Relaxed structures: amorphous SiO2/HfO2 with an oxide layer of 75% Ta and 25% Po

Each slab has the added oxide between SiO2 below and HfO2 above. Learned potentials melted, quenched and relaxed it. DFT then relaxed only its middle, for up to 12 steps.

A slab (Hf24O115Po2Si24Ta6), relaxed in r2SCAN:
171
Lattice="10.5 0 0 0 10.5 0 0 0 30" pbc="T T F"
O 6.327 1.685 5.332
O 8.274 3.358 5.25
O 5.627 4.313 5.566
O 10.084 5.055 5.66
O 4.597 10.316 5.692
O 1.891 0.118 5.791
Si 6.782 3.162 5.822
O 0.167 2.249 5.965
Si 9.652 3.538 6.106
O 1.067 7.062 6.112
O 9.02 7.674 6.132
O 9.786 10.264 6.091
O 7.184 9.766 6.194
Si 5.993 0.391 6.26
O 3.271 8.268 6.332
O 3.303 5.57 6.407
Si 3.222 9.884 6.412
Si 0.534 0.724 6.494
Si 10.114 6.482 6.47
Si 8.67 9.215 6.622
Si 4.653 4.762 6.831
Si 2.508 6.942 6.824
O 6.888 3.154 7.45
O 4.352 3.371 7.668
O 9.363 3.619 7.69
O 5.704 0.952 7.783
O 5.41 5.811 7.797
O 3.261 10.345 7.964
O 0.81 0.624 8.124
O 9.987 6.098 8.062
O 8.748 9.251 8.244
Si 5.638 2.513 8.257
O 2.224 7.022 8.416
Si 9.175 4.836 8.728
O 6.569 7.898 8.742
Si 2.168 0.381 9.013
O 7.698 5.417 8.992
Si 6.348 6.304 8.997
Si 7.7 8.873 9.383
O 2.647 1.678 9.769
O 5.856 2.275 9.847
Si 2.222 7.953 9.78
O 1.801 9.524 9.836
O 7.266 10.344 9.952
O 9.788 4.737 10.247
O 8.509 7.743 10.246
O 3.772 7.906 10.312
O 4.642 10.416 10.439
Si 6.011 0.788 10.533
O 5.835 5.973 10.553
O 1.059 7.303 10.747
O 1.534 3.643 10.981
Si 2.259 2.212 11.245
Si 4.605 8.989 11.237
Si 0.081 4.085 11.515
O 6.164 8.733 11.645
Po 9.769 7.391 11.703
O 1.251 1.24 11.985
O 3.67 2.458 12
O 6.432 0.918 12.088
O 9.691 3.002 12.237
Si 5.913 5.788 12.177
O 9.284 9.292 12.214
O 0.455 5.274 12.647
O 3.698 9.068 12.592
O 5.428 4.281 12.715
Ta 7.518 9.947 12.766
O 7.386 5.938 12.886
O 4.799 6.712 12.922
Si 4.098 3.455 13.177
Hf 10.336 1.425 13.415
O 2.854 4.447 13.489
O 2.277 7.007 13.541
Si 3.726 7.761 13.545
O 8.471 0.764 13.684
Si 1.68 5.506 13.735
O 7.029 8.92 14.204
O 1.02 0.219 14.457
O 4.349 2.633 14.544
O 0.001 2.783 14.862
Po 7.44 4.653 14.87
O 4.236 8.211 15.007
O 1.087 5.444 15.239
O 6.66 6.307 15.811
Hf 6.016 8.243 15.794
O 1.529 8.545 15.84
Si 0.899 10.034 15.882
O 5.76 4.019 16.157
O 8.976 4.709 16.157
O 9.752 9.915 16.184
Ta 4.159 2.772 16.457
O 2.287 3.127 16.459
Ta 0.379 3.61 16.473
O 3.429 5.949 16.817
Hf 1.63 6.865 16.776
O 7.028 9.648 16.835
O 4.779 1.135 16.979
O 1.489 0.401 17.108
O 9.895 7.398 17.106
Hf 5.178 5.569 17.477
Ta 8.869 9.046 17.573
O 0.61 5.205 17.746
O 5.506 7.576 17.687
O 10.129 2.526 17.779
O 4.528 3.675 18.227
Hf 6.175 0.545 18.412
Ta 9.5 6.03 18.547
O 8.01 7.386 18.647
O 1.903 7.85 18.577
O 7.231 2.147 18.719
O 10.161 9.557 18.819
Hf 0.898 1.014 18.89
O 8.444 4.596 19.004
O 7.759 9.928 19.096
O 1.798 2.741 19.212
O 5.629 5.681 19.544
O 5.165 9.454 19.475
Hf 6.22 7.669 19.633
O 2.318 0.143 19.972
O 5.051 1.427 19.962
Hf 8.67 2.867 20
O 10.435 6.415 20.044
Hf 5.285 3.493 20.165
O 9.642 1.058 20.261
O 2.433 5.884 20.322
Ta 1.728 7.594 20.364
Hf 1.739 4.045 20.635
Hf 9.014 9.682 20.696
Hf 4.019 10.374 20.798
O 7.039 3.18 21.115
O 10.39 3.466 21.093
O 3.362 8.38 21.108
O 7.28 8.457 21.135
O 3.587 3.353 21.163
O 0.158 8.602 21.16
O 1.765 4.579 22.805
O 5.266 4.584 22.806
O 8.757 4.584 22.807
O 1.764 9.828 22.8
O 5.266 9.832 22.801
O 8.756 9.833 22.801
O 1.768 2.053 22.995
O 5.269 2.055 23.001
O 8.767 2.057 22.999
O 1.767 7.302 22.997
O 5.267 7.305 23.002
O 8.766 7.305 22.999
Hf 0.018 3.168 23.287
Hf 3.518 3.169 23.287
Hf 7.017 3.173 23.29
Hf 0.018 8.417 23.283
Hf 3.519 8.418 23.284
Hf 7.017 8.422 23.287
Hf 1.768 0.581 24.383
Hf 5.268 0.582 24.387
Hf 8.766 0.583 24.385
Hf 1.767 5.832 24.387
Hf 5.268 5.833 24.391
Hf 8.766 5.834 24.39
O 0.019 1.728 24.812
O 3.517 1.728 24.813
O 7.018 1.73 24.813
O 0.016 4.538 24.758
O 3.517 4.537 24.76
O 7.015 4.54 24.768
O 0.018 6.98 24.813
O 3.517 6.98 24.814
O 7.019 6.981 24.815
O 0.015 9.787 24.753
O 3.517 9.787 24.755
O 7.015 9.789 24.763

A slab (Hf24O115Po2Si24Ta6), relaxed in r2SCAN:
171
Lattice="10.5 0 0 0 10.5 0 0 0 30" pbc="T T F"
O 10.432 10.447 5.143
O 2.629 0.649 5.244
O 0.204 5.222 5.241
O 7.85 9.579 5.266
O 0.784 2.546 5.421
O 2.8 4.302 5.361
O 8.093 5.905 5.432
O 5.471 4.987 5.473
O 6.049 7.687 5.625
O 9.876 7.841 5.595
O 5.212 10.276 5.64
Si 1.084 0.961 5.725
Si 1.238 4.073 5.822
Si 9.383 9.387 5.836
Si 6.55 6.152 5.939
Si 9.622 6.257 5.941
O 4.524 2.376 5.956
Si 6.425 9.243 6.024
Si 4.026 0.804 6.112
Si 4.257 4.004 6.056
O 1.032 0.646 7.312
O 1.184 4.244 7.434
O 9.28 9.691 7.441
O 6.723 6.075 7.534
O 3.598 0.367 7.646
O 4.113 4.438 7.613
O 9.85 6.064 7.56
O 6.734 9.429 7.626
Si 2.177 0.593 8.434
Si 8.024 10.09 8.39
O 7.815 1.216 8.48
Si 0.467 5.274 8.454
O 5.628 2.714 8.76
O 1.524 6.6 8.857
Si 4.788 4.066 9.044
Si 6.705 6.385 9.127
O 1.8 9.521 9.137
O 5.881 7.786 9.44
Si 6.503 1.555 9.461
O 2.074 1.788 9.475
O 5.733 5.195 9.674
O 5.684 0.136 9.751
O 10.134 4.967 9.777
O 8.144 6.457 9.81
Si 1.409 8.008 9.751
O 7.944 9.464 9.883
O 3.698 3.703 10.178
Si 6.313 9.167 10.154
O 10.326 7.904 10.296
Si 2.607 2.673 10.734
Si 9.633 6.357 10.714
O 7.006 2.023 10.908
O 2.374 7.897 11.096
O 1.442 3.517 11.444
O 0.479 6.004 11.73
O 6.182 8.908 11.726
O 3.145 1.615 11.849
O 0.983 0.142 11.997
O 8.1 4.026 12.109
O 8.766 6.566 12.168
Po 9.616 9.99 12.22
Si 7.668 2.469 12.299
O 6.267 6.148 12.314
Si 1.29 4.825 12.406
Si 2.724 7.215 12.513
O 8.88 1.401 12.637
O 2.742 5.583 12.613
Si 7.709 5.494 12.723
Si 5.849 7.667 12.727
Si 2.15 0.88 12.912
O 4.246 7.626 12.914
O 6.569 2.47 13.498
O 0.695 4.399 13.843
O 3.025 10.316 13.771
O 1.857 7.705 13.858
O 1.5 1.872 13.964
O 6.703 8.099 14.018
O 10.045 9.152 13.971
O 7.676 5.241 14.334
O 4.876 4.697 14.824
Ta 5.649 3.078 15.046
O 5.942 0.059 15.197
Ta 0.546 3.006 15.217
Ta 0.565 8.079 15.271
O 4.224 1.929 15.361
Ta 4.022 10.461 15.389
O 4.438 8.494 15.462
Po 3.748 6.53 15.581
O 9.908 1.546 15.652
O 9.668 6.92 15.756
Ta 6.7 8.874 15.809
O 9.616 4.143 15.978
Ta 8.428 5.537 16.061
O 8.383 9.486 16.191
O 6.959 6.96 16.372
O 1.727 3.315 16.543
O 6.739 3.295 16.53
O 1.764 6.883 16.489
O 0.685 9.441 16.488
O 3.053 10.431 16.917
Hf 9.584 0.345 17.17
O 4.571 6.356 17.329
O 5.87 9.186 17.513
O 7.991 5.266 17.931
O 7.971 1.132 18.066
O 0.549 1.396 18.152
Hf 6.386 6.585 18.345
Hf 7.134 3.122 18.603
Hf 1.669 6.403 18.633
Hf 1.797 10.279 18.567
Hf 1.583 3.099 18.724
O 0.324 4.755 18.681
O 2.56 8.327 18.7
O 2.903 4.744 18.762
O 2.964 1.55 18.933
O 7.676 8.185 18.896
O 10.242 9.626 18.958
Hf 6.716 10.267 18.988
O 5.848 4.629 19.155
O 5.879 1.723 19.371
O 10.482 6.962 19.628
O 5.085 6.972 19.836
O 8.524 3.479 19.917
O 4.979 9.961 19.987
Hf 9.146 8.41 20.189
Hf 4.23 5.026 20.338
Hf 9.604 5.068 20.316
Hf 3.77 8.377 20.362
Hf 4.15 1.316 20.484
O 2.598 6.549 20.546
O 2.417 10.121 20.578
O 1.306 3.164 20.688
O 7.786 10.021 20.691
O 8.266 6.554 20.913
O 4.053 3.179 20.989
O 5.455 8.441 22.02
O 0.246 5.15 22.065
O 5.491 5.268 22.096
O 0.337 8.316 22.17
O 0.475 1.156 22.345
O 5.699 1.388 22.338
O 2.965 4.892 22.34
O 2.887 8.354 22.281
O 2.905 1.236 22.426
Hf 2.064 3.099 22.567
O 8.16 4.592 22.63
Hf 1.858 6.554 22.586
Hf 6.891 10.049 22.573
Hf 1.776 10.05 22.65
Hf 7.101 6.419 22.757
O 8.136 8.444 22.801
O 8.21 0.96 23.226
Hf 7.012 2.897 23.716
Hf 4.375 8.327 23.695
Hf 9.739 4.778 23.814
Hf 4.494 5.028 23.849
Hf 4.426 1.14 23.947
Hf 9.972 1.44 23.947
Hf 9.797 8.119 23.852
O 3.651 3.104 24.018
O 0.735 3.103 24.093
O 5.723 6.856 24.131
O 5.67 9.864 24.143
O 0.544 6.53 24.155
O 3.231 6.645 24.184
O 8.604 6.47 24.274
O 0.143 10.015 24.299
O 3.12 9.987 24.256
O 6.183 4.383 24.635
O 8.822 3.05 24.655
O 5.952 1.831 24.955

A slab (Hf24O115Po2Si24Ta6), relaxed in r2SCAN:
171
Lattice="10.5 0 0 0 10.5 0 0 0 30" pbc="T T F"
O 8.019 7.15 5.352
O 6.321 9.27 5.457
O 5.318 6.712 5.604
O 4.869 4.063 5.745
O 8.17 0.663 5.807
Si 6.573 7.713 5.93
O 5.598 1.404 5.979
O 0.346 6.641 5.999
Si 6.651 0.181 6.244
O 3.066 2.214 6.157
Si 4.449 5.534 6.344
O 2.818 5.676 6.25
O 0.367 1.914 6.395
Si 9.285 6.987 6.39
Si 4.62 2.615 6.477
O 8.524 3.012 6.576
Si 9.27 1.555 6.672
O 1.88 10.378 6.722
Si 1.857 1.486 6.954
Si 1.638 6.504 7.001
O 9.398 8.479 7.043
O 8.886 5.684 7.273
O 2.342 7.92 7.321
O 6.735 7.722 7.55
Si 8.494 4.187 7.689
O 6.513 10.289 7.842
O 4.791 5.529 7.94
O 9.37 0.597 7.996
Si 1.972 9.331 7.956
O 4.869 2.918 8.078
Si 9.541 9.507 8.299
O 7.057 4.287 8.389
O 2.27 1.735 8.542
O 1.124 5.967 8.467
O 9.59 3.572 8.717
Si 5.484 4.293 8.734
Si 6.81 8.898 8.66
O 0.569 9.319 8.792
O 3.149 9.835 8.948
O 8.332 9.023 9.301
Si 2.877 0.748 9.734
O 5.714 8.476 9.713
Si 1.402 6.494 10.041
O 2.354 7.814 10.198
O 3.911 1.787 10.332
Si 9.265 3.784 10.343
O 5.212 4.139 10.317
O 8.664 5.249 10.725
O 0.012 6.898 10.716
O 2.242 5.415 10.925
O 8.168 2.792 11.087
O 0.175 3.379 11.06
O 2.397 10.428 11.119
Si 4.561 2.947 11.219
Si 5.871 8.607 11.308
Si 2.767 8.823 11.398
O 6.482 10.093 11.525
Ta 8.876 6.904 11.792
O 7.025 7.553 11.775
O 4.331 8.566 11.816
O 5.612 2.07 12.051
O 3.544 3.633 12.259
Si 2.601 4.955 12.443
Si 6.235 0.713 12.64
O 9.749 8.481 12.63
Si 8.02 2.761 12.717
Si 0.383 3.226 12.668
O 1.944 8.524 12.758
O 1.218 1.899 13.023
O 7.65 1.249 13.225
O 1.212 4.51 13.168
O 9.445 3.148 13.37
O 6.952 3.761 13.441
O 3.305 5.991 13.445
O 9.006 6.014 13.358
Si 0.547 8.593 13.602
O 5.276 0.026 13.738
Po 2.297 0.752 14.249
O 0.706 10.026 14.441
O 0.503 7.401 14.687
O 4.726 7.759 14.902
O 4.926 2.452 15.129
Ta 6.249 3.633 15.2
O 8.026 8.053 15.247
Hf 9.368 6.46 15.342
Ta 3.733 6.146 15.358
Hf 5.253 9.525 15.383
O 2.578 4.636 15.738
O 5.298 5.188 15.68
O 8.057 4.795 15.778
O 2.069 1.686 16.055
O 3.574 10.205 16.112
O 10.197 2.795 16.169
O 6.75 10.213 16.521
O 7.153 2.596 16.616
O 10.411 5.269 16.74
Hf 1.409 3.648 16.922
O 3.26 6.921 17.026
Ta 7.959 8.618 17.041
Ta 8.877 3.637 17.127
O 9.526 7.541 17.273
O 6.63 7.535 17.626
Ta 3.049 0.769 17.702
Hf 6.866 1.204 18.196
O 2.441 2.469 18.325
O 4.773 0.313 18.536
O 8.584 2.125 18.514
O 8.313 5.087 18.526
O 8.17 9.958 18.531
O 1.864 10.184 18.509
O 10.352 3.779 18.625
O 1.857 4.993 18.61
Hf 10.315 6.085 18.762
O 5.065 5.496 18.957
Hf 3.228 6.471 18.973
O 6.044 2.625 19.322
Hf 6.921 6.383 19.364
O 1.255 7.41 19.454
O 8.844 7.32 19.755
O 3.682 8.209 19.839
Po 9.088 3.358 20.34
Hf 1.797 3.64 20.343
O 6.49 8.108 20.337
Hf 1.691 9.205 20.313
Hf 5.021 3.941 20.384
Hf 8.433 9.167 20.396
Hf 5.042 9.597 20.379
O 3.46 2.742 20.673
O 10.351 5.118 20.734
O 10.327 9.894 20.71
O 6.861 0.108 20.767
O 0.232 2.358 20.825
O 3.243 5.289 20.808
O 6.768 5.108 20.906
O 3.27 10.431 20.918
O 1.597 4.026 22.501
O 5.092 4.027 22.504
O 8.601 4.03 22.503
O 1.592 9.277 22.496
O 5.102 9.278 22.497
O 8.596 9.279 22.496
O 1.6 1.305 22.684
O 5.095 1.306 22.689
O 8.598 1.305 22.69
O 1.598 6.551 22.694
O 5.097 6.553 22.692
O 8.595 6.554 22.692
Hf 3.347 0.188 22.975
Hf 6.846 0.188 22.978
Hf 10.348 0.186 22.976
Hf 3.346 5.434 22.986
Hf 6.846 5.438 22.983
Hf 10.346 5.435 22.986
Hf 1.599 2.77 24.082
Hf 5.096 2.77 24.084
Hf 8.6 2.771 24.083
Hf 1.597 8.021 24.081
Hf 5.098 8.022 24.08
Hf 8.597 8.025 24.081
O 3.344 9.312 24.443
O 3.346 1.618 24.509
O 6.846 1.624 24.506
O 10.35 1.621 24.503
O 3.342 4.061 24.46
O 6.847 4.064 24.454
O 10.351 4.063 24.46
O 3.349 6.871 24.512
O 6.845 6.874 24.509
O 10.345 6.873 24.509
O 6.849 9.317 24.452
O 10.346 9.315 24.451

A slab (Hf24O115Po2Si24Ta6), relaxed in r2SCAN:
171
Lattice="10.5 0 0 0 10.5 0 0 0 30" pbc="T T F"
O 5.676 0.878 5.251
O 5.989 3.707 5.383
O 4.788 8.552 5.467
O 7.83 5.786 5.659
O 5.156 6.067 6.014
Si 5.959 2.256 6.134
O -0.001 6.681 6.106
O 2.629 6.923 6.146
Si 5.198 10.013 6.07
Si 6.423 5.077 6.16
Si 4.192 7.309 6.373
O 2.158 2.069 6.528
O 1.403 4.589 6.523
Si 8.938 6.659 6.514
O 8.448 8.192 6.507
O 8.978 0.225 6.742
O 3.774 10.405 6.74
O 7.445 2.252 6.757
Si 1.363 6.176 6.846
O 10.113 2.678 7.049
O 6.44 9.789 7.092
O 4.737 2.256 7.234
Si 1.163 3.161 7.21
Si 3.377 1.341 7.324
Si 8.029 9.513 7.3
Si 8.837 1.728 7.354
O 6.666 4.734 7.754
O 8.926 6.031 8.024
O 4.245 7.67 7.971
O 1.363 6.406 8.474
O 6.693 7.176 8.595
Si 7.486 5.762 8.708
O 2.813 1.052 8.821
O 1.645 3.34 8.765
O 8.263 9.516 8.91
O 8.643 1.626 8.962
Si 5.213 7.354 9.211
Si 2.084 2.154 9.824
Si 8.346 0.299 9.901
Si 0.947 6.71 9.992
O 4.725 6.107 10.113
O 5.196 8.726 10.06
O 0.493 8.247 10.196
O 7.712 5.376 10.275
O 10.27 5.739 10.519
O 1.036 1.206 10.583
O 6.943 0.575 10.69
O 2.207 6.348 10.927
O 2.725 9.553 10.866
O 2.775 3.018 10.998
O 9.424 10.395 11.022
Ta 0.795 9.873 11.183
Si 8.906 5.758 11.345
Si 4.182 9.075 11.253
Si 3.721 6.219 11.401
Si 6.476 0.011 12.144
O 8.721 7.17 12.113
O 4.091 7.649 12.122
O 4.919 2.523 12.194
O 4.873 10.214 12.17
Si 3.56 3.356 12.37
O 3.928 4.969 12.371
O 8.855 4.649 12.514
O 7.143 9.101 12.481
Po 6.775 3.034 12.913
O 0.981 9.56 12.958
O 6.983 1.066 13.259
Si 7.976 8.009 13.272
O 2.809 3.083 13.781
O 0.469 4.168 13.895
Si 9.389 4.398 14.091
O 6.972 7.087 14.184
Po 2.927 9.046 14.2
O 8.983 8.718 14.364
O 8.322 3.215 14.477
O 5.734 3.438 14.582
O 9.079 5.72 14.983
O 4.924 9.197 14.992
O 2.344 0.042 15.284
Ta 1.734 3.609 15.302
O 2.193 7.596 15.385
O 9.636 0.852 15.639
O 6.121 1.043 15.928
Ta 7.6 6.542 15.914
O 2.435 5.149 16.112
Ta 9.384 9.522 16.052
O 10.444 3.392 16.153
Ta 6.455 2.967 16.294
O 2.229 2.24 16.468
O 6.882 4.969 16.52
Ta 5.7 9.844 16.543
Si 9.621 2.118 16.707
Si 2.375 6.682 16.743
O 8.883 7.617 16.946
O 6.378 7.875 16.901
O 0.517 9.413 17.003
O 7.795 9.898 16.962
O 8.103 2.467 17.142
Hf 2.063 0.344 17.24
O 4.96 2.818 17.339
O 4.005 10.023 17.418
O 3.682 7.135 17.579
O 1.127 6.816 17.751
O 0.031 1.522 17.946
Hf 7.67 8.346 18.655
O 6.01 9.719 18.825
O 2.505 1.455 19.036
O 9.756 4.083 19.02
O 2.203 9.239 19.05
O 9.368 9.513 19.037
O 2.407 4.148 19.088
O 5.656 4.444 19.084
Hf 0.387 8.078 19.104
Hf 4.313 8.285 19.09
Hf 4.208 3.112 19.181
Hf 0.776 2.89 19.334
O 8.978 7.003 19.495
O 6.154 7.301 19.582
O 7.738 1.373 20.36
O 4.721 1.657 20.383
O 3.828 6.791 20.379
Hf 9.465 5.329 20.485
O 0.78 6.654 20.489
Hf 2.276 0.089 20.585
Hf 9.299 0.225 20.639
Hf 6.103 0.294 20.609
Hf 5.796 5.575 20.582
O 0.518 1.401 20.681
Hf 2.379 5.466 20.659
O 4.129 9.532 20.916
O 0.634 9.374 21.047
O 0.706 4.122 21.117
O 4.112 4.255 21.105
O 7.623 4.729 21.053
O 7.669 9.37 21.084
O 2.396 0.114 22.722
O 5.896 0.118 22.722
O 9.389 0.119 22.723
O 2.397 5.364 22.721
O 5.895 5.367 22.721
O 9.389 5.368 22.721
O 2.401 2.838 22.913
O 5.901 2.841 22.919
O 9.4 2.843 22.919
O 2.402 8.089 22.914
O 5.902 8.092 22.919
O 9.4 8.093 22.919
Hf 0.651 3.955 23.205
Hf 4.151 3.956 23.205
Hf 7.649 3.958 23.208
Hf 0.651 9.205 23.206
Hf 4.152 9.206 23.207
Hf 7.65 9.209 23.21
Hf 2.401 1.369 24.305
Hf 5.901 1.37 24.308
Hf 9.4 1.372 24.308
Hf 2.401 6.618 24.304
Hf 5.901 6.619 24.307
Hf 9.4 6.622 24.307
O 0.648 0.076 24.675
O 4.151 0.076 24.678
O 7.646 0.079 24.683
O 0.653 2.517 24.732
O 4.149 2.518 24.732
O 7.652 2.521 24.734
O 0.648 5.326 24.673
O 4.151 5.325 24.677
O 7.646 5.328 24.68
O 0.653 7.767 24.731
O 4.15 7.767 24.733
O 7.652 7.77 24.734

A slab (Hf24O115Po2Si24Ta6), relaxed in r2SCAN:
171
Lattice="10.5 0 0 0 10.5 0 0 0 30" pbc="T T F"
O 0.797 4.043 5.348
O 8.543 4.627 5.324
O 10.306 6.548 5.346
O 1.223 1.496 5.356
O 3.434 2.932 5.64
O 5.775 4.204 5.585
O 0.224 9.252 5.684
Si 10.056 5 5.829
Si 1.808 2.898 5.964
Si 1.114 0.074 6.137
Si 7.151 4.893 6.148
O 6.842 6.506 6.181
O 2.092 7.518 6.177
Si 0.482 7.724 6.229
O 2.669 10.062 6.19
Si 4.738 3.371 6.543
O 4.549 8.046 6.487
Si 3.081 8.616 6.824
Si 5.918 7.465 7.118
O 5.706 2.26 7.313
O 0.391 0.531 7.505
O 10.038 4.964 7.46
O 1.788 3.089 7.602
O 7.397 4.171 7.595
O 6.677 8.809 7.599
O 8.363 1.619 7.69
O 4.088 4.281 7.739
O 0.072 7.45 7.804
Si 7.131 2.637 8.08
Si 9.507 0.617 8.312
O 5.611 6.534 8.41
O 2.691 8.867 8.39
O 8.942 9.605 8.417
Si 2.647 4.184 8.474
O 1.87 5.605 8.464
Si 0.286 5.98 8.485
Si 7.537 9.067 8.945
O 7.129 2.463 9.683
O 7.588 7.629 9.716
O 9.816 1.185 9.809
O 4.361 10.206 9.821
Si 6.351 6.578 9.857
Si 2.921 9.442 9.868
O 2.495 3.808 10.029
O 10.248 5.877 9.982
O 6.908 10.056 10.038
O 4.919 3.322 10.476
O 1.871 10.498 10.49
O 6.99 5.284 10.579
O 5.162 6.964 10.848
Si 5.557 10.245 10.899
Si 6.218 2.542 10.999
O 2.971 8.257 10.97
Si 3.499 3.436 11.221
O 9.726 3.471 11.209
Si 9.779 1.862 11.268
O 5.788 1.133 11.651
O 3.104 1.989 11.738
Ta 10.126 5.309 11.797
Si 4.279 7.87 11.832
Si 2.014 0.821 11.896
O 5.234 9.178 12.077
O 8.553 1.253 12.181
O 0.582 1.499 12.161
O 6.862 3.322 12.248
Si 7.033 4.918 12.178
O 3.614 4.573 12.335
O 10.271 7.145 12.372
O 8.49 5.313 12.716
O 0.928 4.739 13.043
O 5.944 5.598 13.125
O 3.866 7.069 13.158
O 2.513 10.476 13.181
O 9.889 9.54 13.333
Si 4.335 5.522 13.427
Si 10.008 7.932 13.748
Po 8.263 0.092 13.809
O 2.521 2.469 14.404
O 8.53 7.691 14.415
Po 0.533 3.697 14.777
O 0.68 7.61 14.798
O 4.089 5.015 14.899
Ta 2.645 0.755 14.973
O 6.235 8.709 15.176
O 9.073 1.172 15.278
O 9.603 4.987 15.411
O 1.054 10.297 15.445
O 4.311 0.069 15.561
O 6.601 5.536 16.045
Ta 7.413 7.254 15.952
O 1.521 4.59 16.296
O 4.258 7.139 16.386
Hf 1.133 8.449 16.518
Ta 4.866 8.962 16.578
O 1.834 1.605 16.75
Ta 4.824 5.334 16.727
Hf 10.384 0.935 16.892
O 8.81 6.999 17.101
O 2.924 8.985 17.219
O 10.057 9.451 17.242
O 4.025 3.682 17.266
Hf 10.154 5.39 17.323
O 10.207 3.038 17.456
O 6.527 8.155 17.459
O 0.689 7.062 17.848
Hf 2.241 3.2 17.89
O 4.932 9.786 18.375
O 5.066 5.682 18.56
O 8.895 4.865 18.844
O 10.247 1.111 18.927
O 1.05 4.565 18.934
O 8.257 10.007 18.989
Hf 9.862 8.646 19.23
O 1.29 9.473 19.22
Hf 3.253 8.891 19.429
Hf 6.549 8.979 19.449
O 2.185 2.094 19.519
Ta 9.825 3.101 19.496
O 8.086 2.511 19.687
O 7.963 7.586 19.768
O 2.752 7.029 19.899
O 5.04 7.922 20.282
O 10.3 7.059 20.447
Hf 1.262 0.66 20.535
Hf 4.736 5.949 20.533
Hf 8.461 0.739 20.62
Hf 1.373 5.775 20.581
Hf 8.434 5.868 20.581
O 10.065 4.557 21.049
O 6.582 5.13 20.972
O 9.996 9.862 20.997
O 2.989 10.038 21.003
O 10.214 2.027 21.088
O 3.142 4.779 21.058
O 6.761 10.151 21.052
O 1.349 0.692 22.713
O 4.855 0.688 22.708
O 8.36 0.688 22.709
O 1.358 5.944 22.722
O 4.865 5.943 22.714
O 8.359 5.941 22.717
O 1.356 3.418 22.912
O 4.859 3.415 22.899
O 8.358 3.413 22.908
O 1.354 8.663 22.914
O 4.855 8.663 22.907
O 8.359 8.66 22.91
Hf 3.11 4.534 23.198
Hf 6.609 4.532 23.196
Hf 10.106 4.533 23.204
Hf 3.105 9.78 23.197
Hf 6.607 9.777 23.191
Hf 10.105 9.78 23.198
Hf 1.355 1.945 24.298
Hf 4.857 1.945 24.29
Hf 8.356 1.941 24.295
Hf 1.356 7.196 24.308
Hf 4.858 7.194 24.301
Hf 8.357 7.193 24.304
O 6.608 0.649 24.66
O 10.103 0.65 24.671
O 3.105 0.653 24.665
O 3.11 3.093 24.72
O 6.604 3.091 24.721
O 10.104 3.092 24.728
O 3.115 5.902 24.672
O 6.608 5.899 24.674
O 10.106 5.901 24.68
O 3.106 8.345 24.728
O 6.606 8.343 24.724
O 10.104 8.344 24.732
